Relaxed crystal structures

ThGe (Fm-3m), relaxed in PBEsol:
{"group": "Fm-3m", "cell": {"a": 6.013}, "sites": [["Th", "4a", 0, 0, 0], ["Ge", "4b", 0.5, 0.5, 0.5]]}

SnGe2Si (I-42d), relaxed in PBEsol:
{"group": "I-42d", "cell": {"a": 5.825, "c": 11.556}, "sites": [["Sn", "4a", 0, 0, 0], ["Ge", "8d", 0.2839, 0.25, 0.125], ["Si", "4b", 0, 0, 0.5]]}

LaVGe3 (P63/mmc), relaxed in PBEsol:
{"group": "P6_3/mmc", "cell": {"a": 6.228, "c": 5.574}, "sites": [["La", "2c", "1/3", "2/3", 0.25], ["V", "2a", 0, 0, 0], ["Ge", "6h", 0.8064, 0.6128, 0.25]]}

HfGe2 (Cmcm), relaxed in r2SCAN+rVV10:
{"group": "Cmcm", "cell": {"a": 3.774, "b": 14.963, "c": 3.74}, "sites": [["Hf", "4c", 0, 0.1061, 0.25], ["Ge", "4c", 0, 0.4408, 0.25], ["Ge", "4c", 0, 0.7497, 0.25]]}
